Relaxed structures from a DFT study of these cases:
- bulk polar (Pca21) ZrO2; stress-free
- bulk NiAs-type WN; stress-free
- a shorted capacitor of polar (Pca21) ZrO2 (001) between N-ended WN(0001) electrodes; 8 cation planes thick, NiAs-type WN strained to fit the film, abrupt single-domain model

They can include metastable forms, forms that only their symmetry keeps from distorting, and reference structures, such as a clean host or a free molecule. Many lattices were held, and may come from another functional. Learned potentials proposed many of the starting structures, and made any amorphous part.

A periodic stack of film and electrode (16 N, 32 O, 12 W and 16 Zr atoms), relaxed in r2SCAN+rVV10 with its third lattice vector free:
76
Lattice="0 5.0591 0 -5.2694 0 0 2.6736 1.4079 31.9527" pbc="T T T"
Zr -2.794 2.678 0.073
Zr -0.168 4.848 0.212
O -1.942 0.882 0.582
O -4.558 1.57 0.646
O -1.28 3.525 1.387
O -3.88 3.951 1.376
Zr 0.185 2.524 2.649
Zr -2.467 4.907 2.682
O -0.641 0.762 3.16
O -3.287 1.604 3.215
O -1.362 3.49 3.891
O -4 3.939 3.887
Zr -2.797 2.545 5.198
Zr -0.159 4.874 5.198
O -1.978 0.76 5.693
O -4.617 1.599 5.707
O -1.261 3.487 6.423
O -3.897 3.937 6.42
Zr 0.172 2.537 7.72
Zr -2.463 4.879 7.722
O -0.641 0.754 8.218
O -3.273 1.606 8.214
O -1.363 3.481 8.948
O -3.998 3.936 8.944
Zr -2.801 2.534 10.238
Zr -0.168 4.877 10.242
O -2.004 0.733 10.706
O 0.637 1.614 10.714
O -1.271 3.469 11.478
O -3.907 3.935 11.465
Zr -2.464 4.88 12.74
Zr 0.184 2.534 12.758
O -0.593 0.695 13.138
O -3.227 1.652 13.162
O -1.349 3.466 14.016
O -3.974 3.96 13.973
Zr -2.819 2.525 15.244
Zr -0.187 4.933 15.175
O 0.515 1.761 15.448
O -2.072 5.717 15.482
O 1.299 4.049 16.455
O -1.321 3.502 16.624
O -3.176 1.791 17.556
Zr 0.263 2.611 17.643
Zr -2.532 4.985 17.613
O -0.53 5.773 17.776
N 1.16 4.099 19.032
N -1.763 4.546 19.647
W -0.067 5.313 19.739
N -0.118 2.134 19.986
N -2.815 1.977 20.407
W -1.454 3.21 21.128
W 1.153 3.285 21.111
W -2.67 5.451 21.491
N -0.104 3.461 22.697
N -2.767 3.576 22.717
N -1.434 6.028 22.967
N 1.263 6.024 23.004
W -1.437 2.69 24.189
W 1.237 2.685 24.18
W -0.105 5.016 24.156
W -2.744 5.016 24.38
N -2.734 1.712 25.537
N -0.104 1.651 25.5
N -1.402 4.163 25.72
N 1.205 4.161 25.719
W -1.358 2.473 27.086
W 1.147 2.48 27.076
W -0.105 5.228 27.072
N -0.109 3.485 28.214
N -1.515 5.922 28.216
N 1.289 5.935 28.242
N -2.739 3.302 28.457
W -2.759 4.913 29.236
O 1.255 5.007 30.788
O -1.53 5.229 30.795
